Relaxed structures from a DFT study of an N vacancy near the interface of Si3N4 on the polar faces of GaN

They can include metastable forms and reference structures, such as a clean host or a free molecule. Learned potentials proposed many of the starting structures, and made any amorphous part.

A reaction's end (Ga75H22N145Si50, charge +2), relaxed in r2SCAN:
292
Lattice="11.4786 0 0 -0.4415 11.4701 0 -0.2932 -0.2245 23.9293" pbc="T T T"
H 7.328 10.364 0.045
N 10.188 1.185 0.454
N 9.169 4.35 0.707
N 6.107 4.937 0.738
N -0.021 6.52 0.698
N 6.995 1.899 0.762
N 3.867 2.684 0.813
N 3.05 5.777 0.809
N 10.569 9.585 0.817
N 1.722 0.403 0.86
N 0.762 3.521 0.873
N 8.305 7.323 0.92
N 5.275 8.07 0.904
N 2.194 8.852 0.882
N 4.402 11.16 0.917
N 7.466 10.385 1.042
Ga 8.751 2.454 1.262
Ga 0.426 1.636 1.395
Ga 5.71 3.133 1.425
Ga 4.742 6.249 1.416
Ga 1.779 7.015 1.408
Ga 10.12 7.808 1.419
Ga 0.86 10.162 1.433
Ga 9.287 10.935 1.362
Ga 3.371 0.913 1.53
Ga 2.591 4.081 1.456
Ga 10.929 4.792 1.505
Ga 7.832 5.53 1.46
Ga 3.943 9.335 1.519
Ga 6.651 0.267 1.624
Ga 7.016 8.591 1.568
N 8.794 2.484 3.268
N 9.24 10.925 3.325
N 3.483 0.949 3.446
N 0.366 1.723 3.356
N 5.67 3.242 3.366
N 2.584 3.997 3.392
N 10.966 4.799 3.396
N 7.873 5.535 3.374
N 4.814 6.308 3.373
N 1.701 7.078 3.369
N 10.105 7.835 3.352
N 3.926 9.369 3.426
N 0.825 10.115 3.391
N 6.57 0.192 3.503
N 7.014 8.604 3.466
Ga 1.686 0.44 4.03
Ga 10.1 1.228 4.017
Ga 7.029 2.007 4.027
Ga 0.82 3.491 4.023
Ga 9.202 4.25 4.008
Ga 6.102 5.024 4.025
Ga 3.031 5.797 4.004
Ga -0.048 6.585 4.039
Ga 8.35 7.318 4.038
Ga 2.135 8.855 4.041
Ga 10.546 9.635 4.013
Ga 3.912 2.739 4.052
Ga 5.239 8.076 4.066
Ga 7.491 10.399 4.061
Ga 4.352 11.153 4.097
N 9.21 4.275 5.945
N 1.693 0.464 5.982
N 10.095 1.232 5.969
N 7.011 2.001 5.967
N 3.908 2.754 5.988
N 0.818 3.512 5.965
N 6.114 5.037 5.958
N 3.026 5.807 5.951
N -0.064 6.585 5.972
N 8.343 7.344 5.965
N 5.232 8.1 5.99
N 2.137 8.88 5.978
N 10.535 9.653 5.956
N 7.465 10.414 5.989
N 4.348 11.169 6.021
Ga 6.567 0.215 6.621
Ga 3.45 0.978 6.639
Ga 0.383 1.738 6.642
Ga 8.769 2.501 6.616
Ga 5.673 3.258 6.617
Ga 2.58 4.03 6.616
Ga 10.981 4.791 6.596
Ga 7.882 5.557 6.574
Ga 4.787 6.307 6.604
Ga 1.715 7.09 6.597
Ga 10.103 7.881 6.609
Ga 7.007 8.625 6.592
Ga 3.901 9.377 6.62
Ga 0.816 10.157 6.637
Ga 9.226 10.919 6.632
N 10.988 4.808 8.541
N 7.875 5.587 8.502
N 4.788 6.309 8.543
N 1.715 7.105 8.528
N 10.106 7.925 8.549
N 6.998 8.648 8.523
N 3.897 9.381 8.549
N 6.548 0.218 8.572
N 3.447 0.993 8.586
N 0.387 1.748 8.604
N 8.757 2.518 8.556
N 5.664 3.26 8.558
N 2.575 4.037 8.564
N 0.819 10.173 8.597
N 9.215 10.933 8.579
Ga 9.201 4.326 9.13
Ga -0.058 6.622 9.128
Ga 8.333 7.376 9.12
Ga 5.236 8.105 9.131
Ga 10.085 1.25 9.204
Ga 6.99 2.002 9.203
Ga 3.894 2.776 9.226
Ga 0.827 3.537 9.241
Ga 6.127 5.043 9.16
Ga 3.012 5.821 9.189
Ga 2.138 8.877 9.202
Ga 7.444 10.419 9.188
Ga 4.319 11.165 9.175
Ga 1.708 0.47 9.285
Ga 10.545 9.701 9.277
N 9.184 4.382 11.048
N -0.07 6.67 11.043
N 8.337 7.417 11.031
N 10.057 1.28 11.137
N 6.136 5.026 11.105
N 3.001 5.832 11.128
N 5.248 8.087 11.059
N 2.15 8.86 11.143
N 4.274 11.133 11.112
N 6.982 1.995 11.171
N 3.888 2.797 11.184
N 0.813 3.562 11.232
N 7.426 10.431 11.15
N 1.722 0.475 11.271
N 10.551 9.781 11.297
Ga 10.948 4.904 11.635
Ga 6.476 0.183 11.714
Ga 8.767 2.605 11.688
Ga 7.861 5.668 11.709
Ga 4.79 6.3 11.673
Ga 10.085 7.939 11.71
Ga 6.995 8.629 11.691
Ga 3.929 9.317 11.719
Ga 3.498 1.004 11.843
Ga 0.34 1.75 11.848
Ga 5.664 3.268 11.774
Ga 1.67 7.085 11.773
Ga 2.58 4.093 11.906
Ga 9.122 11.035 11.853
Ga 0.929 10.133 11.951
H 0.177 1.568 13.384
N 6.076 -0.003 13.545
H 3.895 1.214 13.464
N 8.938 3.011 13.535
N 10.774 5.253 13.562
N 8.062 5.844 13.629
N 4.99 6.177 13.567
N 9.989 7.881 13.611
N 6.978 8.361 13.59
N 1.395 7.176 13.692
N 4.065 8.743 13.702
N 2.895 4.339 13.787
N 8.991 0.05 13.917
N 5.541 3.215 13.86
N 1.575 9.877 13.852
H -0.037 4.59 13.984
H 6.508 3.466 14.099
Si 9.129 4.636 14.062
Si 8.392 7.488 14.134
H 4.264 9.689 14.066
Si -0.222 6.886 14.21
Si 5.494 7.673 14.173
Si 4.499 4.739 14.302
H 0.413 2.725 14.409
Si 2.39 8.383 14.4
Si 5.522 1.365 14.499
H 9.295 11.028 14.466
Si 6.935 11.229 14.616
Si 8.797 1.763 14.67
N 0.51 3.446 15.132
Si 0.849 10.689 15.094
N 7.208 1.439 15.236
Si 2.131 3.956 15.258
N 1.479 0.893 15.425
N 10.632 10.699 15.598
N 9.173 4.38 15.731
N 3.342 2.8 15.846
N 8.465 7.948 15.849
N 4.631 0.545 15.908
N 10.036 1.865 15.907
N 5.714 7.697 15.891
N 4.616 4.96 16.026
N -0.39 6.824 15.956
N 6.608 10.284 15.989
Si 10.564 3.483 16.137
N 2.828 8.027 16.078
Si -0.139 0.846 16.226
Si 2.978 1.224 16.227
H 9.025 5.169 16.346
Si 7.03 8.667 16.444
N 1.894 5.261 16.454
H 6.585 2.303 16.739
N 1.295 10.09 16.657
Si 9.819 7.627 16.833
Si 4.572 3.462 16.856
Si 4.382 7.922 16.879
Si 5.218 10.928 16.902
Si 0.399 5.763 17.132
Si 3.394 5.428 17.205
Si -0.32 10.218 17.192
Si 2.537 9.258 17.329
N 4.242 9.606 17.41
N 5.937 2.679 17.46
N 11.04 4.179 17.592
H 6.89 6.035 17.849
N 2.546 1.333 17.884
N 10.443 8.893 17.899
N -0.118 0.311 17.951
N 9.464 6.471 18.026
N 4.061 6.689 18.118
H 1.839 0.687 18.216
N 3.583 4.005 18.215
N 7.033 8.843 18.165
N 6.606 0.194 18.33
H 9.033 2.15 18.389
Si 8.04 6.026 18.774
H 1.094 8.42 18.785
Si 6.048 1.738 18.882
Si 2.82 2.658 18.897
N 1.986 8.891 18.908
Si 7.294 10.424 18.954
N 9.729 2.203 19.137
Si 10.145 3.896 19.073
Si 10.812 6.52 19.172
Si 10.413 0.655 19.409
N 8.49 4.495 19.395
N 8.989 10.659 19.458
Si 10.202 9.272 19.604
Si 6.565 8.149 19.73
N 4.284 1.978 19.772
Si 4.335 6.213 19.795
N -0.324 5.012 19.992
N 1.632 3.027 20.104
N 3.798 10.505 20.119
N 5.477 4.846 20.151
N 7.612 6.895 20.214
N 6.612 2.539 20.295
N 5.005 7.739 20.34
N 10.118 7.691 20.272
Si 1.931 9.981 20.279
N 6.637 9.744 20.372
Si 7.211 4.145 20.453
N 0.12 9.843 20.46
N 2.186 0.304 20.564
N 2.639 5.933 20.59
Si 3.851 0.53 20.693
Si 5.036 3.26 20.698
Si 1.228 4.656 20.698
Si 4.505 9.265 21.04
N 11.026 0.919 21.13
Si 1.185 1.546 21.1
H -0.178 10.593 21.08
Si 8.848 7.324 21.408
Si 2.164 7.321 21.467
N 2.837 8.834 21.611
Si 7.342 10.002 21.899
H 0.224 8.292 21.954
N 0.635 7.375 22.148
N 8.379 0.201 22.177
N 7.353 4.306 22.198
N 4.525 3.492 22.317
N 8.352 8.705 22.266
N 4.168 0.843 22.385
N 0.758 4.78 22.387
N 9.549 5.943 22.38
H 7.594 0.765 22.521
Si 9.833 1.195 22.515
N 10.119 2.981 22.533
H 5.363 6.03 22.529
N 5.449 9.941 22.474
N 1.688 2.225 22.604
Si 8.956 4.332 22.875
Si 5.753 4.664 22.926
Si -0.26 6.112 22.869
Si 3.422 2.325 23.04
Si 0.381 3.286 23.09
Si 4.484 11.083 23.221
H 10.194 9.345 23.726
H 7.991 7.241 23.836
H 5.026 7.923 23.817
H 1.944 8.674 23.792

A reaction's end (Ga75H22N145Si50, charge +2), relaxed in r2SCAN:
292
Lattice="11.4786 0 0 -0.4415 11.4701 0 -0.2932 -0.2245 23.9293" pbc="T T T"
H 7.275 10.266 0.032
N 10.166 1.23 0.453
N 0.023 6.615 0.605
N 9.181 4.399 0.698
N 1.69 0.431 0.827
N 6.995 1.964 0.785
N 3.847 2.722 0.838
N 6.136 4.982 0.775
N 2.168 8.852 0.846
N 10.542 9.63 0.799
N 4.302 11.094 0.772
N 0.763 3.561 0.861
N 3.055 5.777 0.853
N 8.307 7.353 0.948
N 5.267 8.08 0.9
N 7.422 10.399 1.02
Ga 8.734 2.492 1.274
Ga 9.237 10.967 1.339
Ga 0.409 1.667 1.383
Ga 5.701 3.168 1.424
Ga 4.747 6.265 1.428
Ga 1.794 7.029 1.402
Ga 10.128 7.846 1.394
Ga 0.847 10.185 1.399
Ga 6.536 0.273 1.452
Ga 3.372 0.905 1.46
Ga 2.592 4.091 1.484
Ga 10.944 4.858 1.461
Ga 7.848 5.561 1.484
Ga 3.919 9.341 1.498
Ga 6.998 8.612 1.581
N 0.361 1.738 3.348
N 8.799 2.502 3.278
N 10.109 7.847 3.338
N 9.225 10.937 3.309
N 6.537 0.197 3.401
N 3.477 0.949 3.405
N 5.66 3.259 3.375
N 2.575 4.003 3.418
N 10.969 4.827 3.366
N 7.879 5.547 3.396
N 4.816 6.315 3.391
N 1.698 7.087 3.371
N 3.914 9.366 3.414
N 0.82 10.125 3.368
N 7.005 8.611 3.478
Ga 1.689 0.448 4.002
Ga 10.096 1.236 4.005
Ga 7.016 1.993 3.973
Ga 3.907 2.733 4.037
Ga 0.81 3.505 4.015
Ga 9.21 4.263 4.003
Ga 6.104 5.029 4.032
Ga 3.03 5.805 4.005
Ga -0.047 6.6 4.037
Ga 8.353 7.334 4.037
Ga 2.127 8.865 4.032
Ga 10.538 9.65 3.993
Ga 7.459 10.427 4.017
Ga 5.23 8.083 4.066
Ga 4.349 11.158 4.06
N 7.013 1.986 5.939
N 9.219 4.273 5.949
N 10.536 9.648 5.949
N 1.694 0.457 5.969
N 10.099 1.224 5.965
N 3.909 2.742 5.985
N 0.815 3.509 5.966
N 6.12 5.032 5.971
N 3.028 5.804 5.962
N -0.06 6.582 5.978
N 8.348 7.343 5.972
N 5.231 8.095 5.998
N 2.136 8.876 5.979
N 7.46 10.414 5.966
N 4.348 11.16 6.003
Ga 6.565 0.208 6.602
Ga 3.453 0.965 6.625
Ga 0.386 1.729 6.63
Ga 8.768 2.49 6.595
Ga 5.68 3.243 6.597
Ga 2.584 4.021 6.606
Ga 10.985 4.787 6.599
Ga 7.889 5.552 6.573
Ga 4.791 6.3 6.607
Ga 1.719 7.087 6.601
Ga 10.108 7.878 6.609
Ga 7.008 8.624 6.581
Ga 3.901 9.371 6.615
Ga 0.817 10.152 6.628
Ga 9.221 10.911 6.614
N 8.766 2.496 8.549
N 7.887 5.566 8.511
N 1.725 7.091 8.545
N 7.004 8.625 8.525
N 6.555 0.193 8.565
N 3.453 0.968 8.583
N 0.398 1.725 8.607
N 5.676 3.236 8.552
N 2.585 4.018 8.566
N 10.998 4.791 8.554
N 4.797 6.29 8.555
N 10.116 7.905 8.561
N 3.902 9.356 8.558
N 0.828 10.153 8.604
N 9.222 10.909 8.575
Ga 9.21 4.3 9.129
Ga -0.046 6.603 9.137
Ga 8.341 7.355 9.122
Ga 5.244 8.083 9.142
Ga 10.095 1.226 9.194
Ga 7.001 1.976 9.189
Ga 3.907 2.75 9.21
Ga 0.839 3.513 9.235
Ga 6.136 5.018 9.156
Ga 3.023 5.801 9.192
Ga 2.145 8.861 9.221
Ga 7.451 10.394 9.181
Ga 4.326 11.141 9.167
Ga 1.717 0.446 9.287
Ga 10.555 9.681 9.277
N 8.353 7.378 11.044
N 10.076 1.24 11.139
N 9.203 4.34 11.061
N 6.151 4.988 11.112
N 3.017 5.8 11.144
N -0.049 6.639 11.066
N 5.259 8.049 11.086
N 4.284 11.094 11.11
N 7.002 1.953 11.165
N 3.908 2.757 11.176
N 0.831 3.528 11.24
N 2.159 8.835 11.186
N 7.441 10.387 11.152
N 1.736 0.436 11.295
N 10.569 9.745 11.32
Ga 10.966 4.869 11.633
Ga 6.49 0.143 11.703
Ga 8.783 2.558 11.687
Ga 7.877 5.625 11.71
Ga 4.807 6.253 11.697
Ga 10.098 7.905 11.715
Ga 7.009 8.588 11.708
Ga 3.946 9.284 11.745
Ga 3.518 0.969 11.835
Ga 5.685 3.221 11.767
Ga 1.694 7.052 11.796
Ga 9.136 10.994 11.848
Ga 0.355 1.716 11.853
Ga 2.606 4.05 11.892
Ga 0.938 10.104 12
H 0.205 1.548 13.397
N 6.078 -0.091 13.526
H 3.928 1.162 13.473
N 8.964 2.934 13.549
N 10.8 5.208 13.59
N 8.094 5.778 13.639
N 5.007 6.094 13.604
N 10.011 7.832 13.631
N 7 8.278 13.612
N 1.429 7.116 13.735
N 5.573 3.131 13.849
N 2.945 4.236 13.782
N 4.078 8.666 13.76
N 9.008 -0.036 13.924
H 0.003 4.545 13.974
N 1.587 9.8 13.969
H 6.54 3.358 14.101
Si 9.149 4.559 14.064
H 4.291 9.613 14.114
Si -0.195 6.853 14.204
Si 8.418 7.416 14.152
Si 5.511 7.594 14.197
Si 4.561 4.625 14.322
H 0.39 2.666 14.393
Si 5.512 1.269 14.496
Si 2.41 8.328 14.473
H 9.3 10.933 14.464
Si 6.934 11.14 14.598
Si 8.791 1.672 14.676
N 7.203 1.346 15.221
N 0.524 3.357 15.15
Si 2.177 3.809 15.221
Si 0.909 10.575 15.256
N 1.503 0.789 15.498
N 9.189 4.298 15.737
N 10.689 10.58 15.722
N 3.359 2.693 15.847
N 4.631 0.409 15.904
N 10.05 1.757 15.902
N 5.723 7.622 15.922
N 8.505 7.856 15.879
N 6.587 10.158 15.931
N -0.364 6.801 16.01
Si 10.553 3.36 16.134
N 4.698 4.806 16.062
N 2.816 8.004 16.184
Si -0.119 0.759 16.273
Si 3.008 1.129 16.287
N 1.943 5.219 16.341
H 9.01 5.076 16.353
Si 7.062 8.585 16.445
Si 0.383 5.522 16.855
Si 9.838 7.613 16.925
Si 4.398 7.925 16.891
N 1.353 10.052 16.912
Si 5.276 10.856 16.912
H 6.383 2.053 17.013
Si 4.513 3.322 16.97
Si 3.459 5.392 17.13
Si -0.292 10.197 17.344
N 11.051 4.145 17.568
Si 2.538 9.143 17.61
N 4.272 9.549 17.559
N 5.68 2.356 17.698
H 6.962 6.1 17.801
N 2.584 1.346 17.932
N -0.119 0.319 18.015
N 10.444 8.871 18.011
N 9.538 6.459 18.134
N 4.064 6.673 18.09
N 6.876 0.133 18.156
N 3.443 4.018 18.174
N 7.149 8.785 18.158
H 2.055 0.604 18.364
H 8.727 2.138 18.731
Si 8.03 6.032 18.815
Si 2.641 2.727 18.931
Si 7.406 10.391 18.87
Si 10.042 3.902 19.039
Si 5.937 1.29 19.122
N 9.664 2.219 19.118
H 2.362 5.537 19.148
N 8.374 4.443 19.334
N 2.047 8.803 19.333
Si 10.393 0.699 19.433
Si 10.702 6.645 19.436
N 9.013 10.684 19.497
Si 6.579 8.171 19.724
Si 10.136 9.324 19.698
Si 4.478 6.361 19.759
N 4.989 -0.021 19.928
N 1.245 3.004 19.957
N 10.967 5.03 19.98
N 3.783 2.348 20.127
N 5.436 4.931 20.135
N 2.335 5.842 20.121
Si 1.372 7.369 20.09
N 4.952 7.961 20.245
N 6.394 2.506 20.335
N 7.532 6.873 20.251
N 6.67 9.799 20.313
Si 7.142 4.044 20.444
N 9.893 7.82 20.394
N 2.159 0.337 20.5
N 0.008 9.895 20.646
Si 1.742 10.092 20.584
Si 4.893 3.397 20.744
Si 0.993 4.571 20.664
Si 3.789 0.779 20.788
Si 4.816 9.807 20.788
Si 1.129 1.585 21.078
N 10.996 0.925 21.153
H -0.355 10.695 21.185
Si 8.695 7.381 21.524
N 3.166 9.892 21.636
N 0.749 7.418 21.788
H 0.246 8.309 21.806
Si 7.264 10.122 21.936
N 8.366 0.303 22.153
N 7.37 4.308 22.17
N 0.732 4.825 22.343
N 8.172 8.752 22.346
N 4.522 3.664 22.4
N 9.553 6.02 22.379
N 5.537 10.181 22.388
N 4.089 0.959 22.461
Si 9.807 1.253 22.533
N 1.682 2.319 22.537
N 10.125 3.031 22.521
H 7.577 0.829 22.553
H 5.52 6.123 22.563
Si -0.183 6.236 22.759
Si 8.969 4.386 22.864
Si 5.796 4.728 22.968
Si 4.059 10.847 22.962
Si 3.441 2.422 23.052
Si 0.374 3.335 23.082
H 10.172 9.39 23.708
H 5.018 7.905 23.81
H 1.927 8.608 23.755
H 7.953 7.284 23.869

A reaction's end (Ga75H22N145Si50, charge +2), relaxed in r2SCAN:
292
Lattice="11.4786 0 0 -0.4415 11.4701 0 -0.2932 -0.2245 23.9293" pbc="T T T"
H 7.289 10.25 0.034
N 10.16 1.224 0.45
N 0.011 6.598 0.627
N 9.172 4.393 0.7
N 1.685 0.423 0.826
N 6.989 1.958 0.786
N 3.841 2.714 0.846
N 6.124 4.978 0.78
N 10.538 9.621 0.804
N 4.295 11.086 0.778
N 0.755 3.56 0.854
N 3.048 5.773 0.863
N 5.262 8.074 0.905
N 2.16 8.843 0.855
N 8.3 7.346 0.953
N 7.42 10.393 1.023
Ga 8.727 2.489 1.273
Ga 9.235 10.961 1.341
Ga 0.407 1.667 1.374
Ga 5.695 3.163 1.426
Ga 4.74 6.26 1.434
Ga 1.785 7.021 1.411
Ga 10.122 7.837 1.4
Ga 0.842 10.177 1.402
Ga 6.533 0.266 1.452
Ga 3.365 0.898 1.465
Ga 2.583 4.085 1.484
Ga 10.934 4.847 1.468
Ga 7.839 5.553 1.485
Ga 3.912 9.331 1.503
Ga 6.992 8.606 1.584
N 0.359 1.734 3.344
N 8.796 2.498 3.278
N 10.106 7.843 3.344
N 9.223 10.934 3.311
N 6.535 0.192 3.401
N 3.474 0.944 3.408
N 5.658 3.254 3.377
N 2.571 3.998 3.42
N 10.964 4.82 3.373
N 7.876 5.543 3.398
N 4.813 6.311 3.396
N 1.695 7.082 3.38
N 3.911 9.361 3.418
N 0.817 10.121 3.371
N 7.002 8.607 3.481
Ga 1.685 0.445 4.001
Ga 10.095 1.233 4.003
Ga 7.013 1.989 3.972
Ga 3.904 2.729 4.037
Ga 0.807 3.5 4.016
Ga 9.206 4.258 4.005
Ga 6.101 5.025 4.034
Ga 3.027 5.8 4.007
Ga -0.051 6.594 4.039
Ga 8.349 7.329 4.038
Ga 2.124 8.861 4.035
Ga 10.535 9.646 3.995
Ga 7.457 10.424 4.017
Ga 5.228 8.079 4.069
Ga 4.346 11.154 4.061
N 7.014 1.985 5.939
N 1.694 0.456 5.97
N 10.1 1.223 5.965
N 3.909 2.74 5.985
N 0.816 3.506 5.968
N 9.218 4.271 5.951
N 6.12 5.03 5.973
N 3.028 5.801 5.965
N -0.06 6.579 5.981
N 8.349 7.341 5.973
N 5.232 8.093 6
N 2.136 8.875 5.982
N 10.537 9.647 5.95
N 7.46 10.413 5.966
N 4.349 11.158 6.004
Ga 6.566 0.207 6.601
Ga 3.453 0.964 6.623
Ga 0.386 1.728 6.63
Ga 8.768 2.489 6.595
Ga 5.68 3.241 6.598
Ga 2.584 4.019 6.606
Ga 10.985 4.785 6.599
Ga 7.889 5.551 6.574
Ga 4.792 6.298 6.607
Ga 1.719 7.084 6.601
Ga 10.109 7.876 6.609
Ga 7.01 8.623 6.58
Ga 3.902 9.369 6.615
Ga 0.817 10.151 6.627
Ga 9.222 10.911 6.613
N 7.891 5.567 8.512
N 1.729 7.09 8.545
N 7.01 8.626 8.524
N 6.559 0.195 8.564
N 3.456 0.969 8.582
N 0.401 1.727 8.606
N 8.769 2.497 8.55
N 5.679 3.237 8.552
N 2.588 4.017 8.566
N 11.001 4.791 8.554
N 4.802 6.289 8.555
N 10.12 7.906 8.56
N 3.907 9.356 8.557
N 0.831 10.154 8.603
N 9.226 10.911 8.574
Ga 9.214 4.302 9.129
Ga -0.043 6.603 9.135
Ga 8.346 7.356 9.122
Ga 5.251 8.082 9.138
Ga 10.098 1.228 9.193
Ga 7.003 1.977 9.189
Ga 3.911 2.752 9.21
Ga 0.843 3.515 9.235
Ga 6.141 5.018 9.157
Ga 3.028 5.8 9.19
Ga 2.149 8.862 9.215
Ga 7.455 10.395 9.178
Ga 4.33 11.143 9.162
Ga 1.72 0.448 9.283
Ga 10.557 9.682 9.273
N 8.364 7.381 11.045
N 10.082 1.245 11.138
N 9.209 4.345 11.061
N 6.159 4.99 11.113
N 3.025 5.8 11.14
N -0.044 6.641 11.064
N 5.272 8.049 11.081
N 7.447 10.39 11.147
N 4.29 11.099 11.104
N 7.006 1.956 11.166
N 3.913 2.76 11.177
N 0.837 3.532 11.239
N 2.168 8.838 11.18
N 1.741 0.441 11.292
N 10.573 9.748 11.317
Ga 10.973 4.872 11.633
Ga 6.495 0.145 11.699
Ga 8.787 2.564 11.684
Ga 7.884 5.63 11.711
Ga 4.814 6.255 11.694
Ga 10.108 7.907 11.717
Ga 7.022 8.592 11.705
Ga 3.959 9.287 11.729
Ga 3.524 0.971 11.831
Ga 5.69 3.226 11.773
Ga 1.701 7.052 11.784
Ga 9.14 10.999 11.842
Ga 0.361 1.722 11.851
Ga 2.612 4.053 11.895
Ga 0.944 10.108 11.984
H 0.211 1.56 13.397
N 6.081 -0.095 13.522
H 3.938 1.163 13.472
N 8.965 2.944 13.545
N 10.812 5.211 13.594
N 8.107 5.79 13.64
N 5.014 6.101 13.6
N 10.032 7.838 13.638
N 7.022 8.288 13.612
N 1.444 7.121 13.724
N 4.1 8.677 13.735
N 2.944 4.246 13.785
N 9.012 -0.029 13.909
N 5.573 3.138 13.852
H 0.014 4.546 13.976
N 1.595 9.808 13.957
H 6.54 3.365 14.106
Si 9.156 4.567 14.064
H 4.314 9.625 14.089
Si -0.175 6.854 14.207
Si 8.44 7.424 14.159
Si 5.532 7.6 14.187
Si 4.559 4.638 14.331
H 0.383 2.691 14.395
Si 2.434 8.338 14.432
Si 5.514 1.269 14.49
H 9.305 10.944 14.451
Si 6.942 11.14 14.587
Si 8.789 1.677 14.664
N 7.206 1.345 15.21
N 0.525 3.361 15.169
Si 2.185 3.814 15.228
Si 0.905 10.584 15.236
N 1.514 0.792 15.49
N 9.187 4.306 15.737
N 10.688 10.597 15.709
N 3.372 2.694 15.841
N 4.641 0.401 15.901
N 10.046 1.759 15.885
N 5.756 7.617 15.908
N 8.537 7.862 15.894
N 6.616 10.162 15.93
N -0.338 6.797 16.022
Si 10.537 3.359 16.145
N 4.684 4.823 16.069
N 2.862 8.037 16.131
Si -0.109 0.785 16.252
Si 3.022 1.134 16.285
N 1.948 5.215 16.349
H 8.982 5.074 16.359
Si 7.083 8.586 16.447
Si 0.386 5.489 16.848
Si 9.871 7.61 16.941
Si 4.438 7.881 16.891
N 1.344 10.057 16.904
Si 5.31 10.869 16.908
H 6.417 2.058 17.022
Si 4.533 3.331 16.961
Si 3.439 5.379 17.181
Si -0.311 10.233 17.329
Si 2.622 9.192 17.454
N 4.313 9.542 17.544
N 11.051 4.131 17.574
N 5.694 2.356 17.686
H 7.039 6.087 17.796
N 2.592 1.337 17.929
N -0.121 0.347 18.003
N 10.491 8.89 18.036
N 4.046 6.684 18.085
N 6.864 0.128 18.169
N 3.473 3.998 18.175
N 9.599 6.481 18.172
N 7.136 8.773 18.162
H 2.054 0.602 18.357
Si 8.08 6.053 18.839
Si 2.676 2.721 18.93
H 0.983 8.882 18.907
Si 7.386 10.378 18.882
Si 5.921 1.306 19.129
N 9.678 2.246 19.126
Si 10.088 3.924 19.071
H 8.669 2.219 19.231
N 1.936 8.842 19.293
Si 10.386 0.715 19.424
N 8.429 4.483 19.404
Si 10.769 6.671 19.489
N 9.001 10.696 19.492
Si 6.52 8.138 19.721
Si 10.111 9.338 19.725
Si 4.267 6.312 19.805
N 4.988 -0.046 19.94
N 1.315 3.025 19.975
N -0.395 5.054 19.962
N 3.852 2.316 20.089
N 5.407 4.94 20.151
Si 1.45 7.272 20.246
N 4.886 7.953 20.233
N 6.432 2.527 20.329
N 2.489 5.906 20.257
N 7.525 6.883 20.259
N 6.656 9.767 20.32
Si 7.12 4.109 20.447
N 9.899 7.833 20.421
N 2.159 0.366 20.518
Si 1.157 4.636 20.644
Si 4.911 3.395 20.749
N -0.009 9.922 20.66
Si 1.711 10.149 20.665
Si 3.803 0.775 20.792
Si 4.805 9.775 20.789
Si 1.129 1.621 21.082
N 11.001 0.927 21.154
H -0.374 10.76 21.157
Si 8.687 7.385 21.533
N 3.136 9.869 21.643
H 0.188 8.32 21.849
N 0.735 7.458 21.886
Si 7.249 10.111 21.939
N 8.358 0.299 22.143
N 7.352 4.336 22.182
N 0.749 4.836 22.334
N 4.517 3.643 22.404
N 9.554 6.017 22.381
N 8.168 8.755 22.363
N 5.516 10.161 22.391
H 7.566 0.833 22.526
N 4.083 0.946 22.468
Si 9.801 1.255 22.535
N 1.681 2.322 22.55
N 10.116 3.034 22.516
H 5.473 6.124 22.578
Si -0.183 6.225 22.783
Si 8.957 4.389 22.864
Si 5.775 4.732 22.971
Si 4.052 10.837 22.971
Si 3.436 2.413 23.062
Si 0.374 3.354 23.07
H 10.164 9.38 23.713
H 5.012 7.897 23.815
H 1.911 8.587 23.763
H 7.949 7.277 23.875
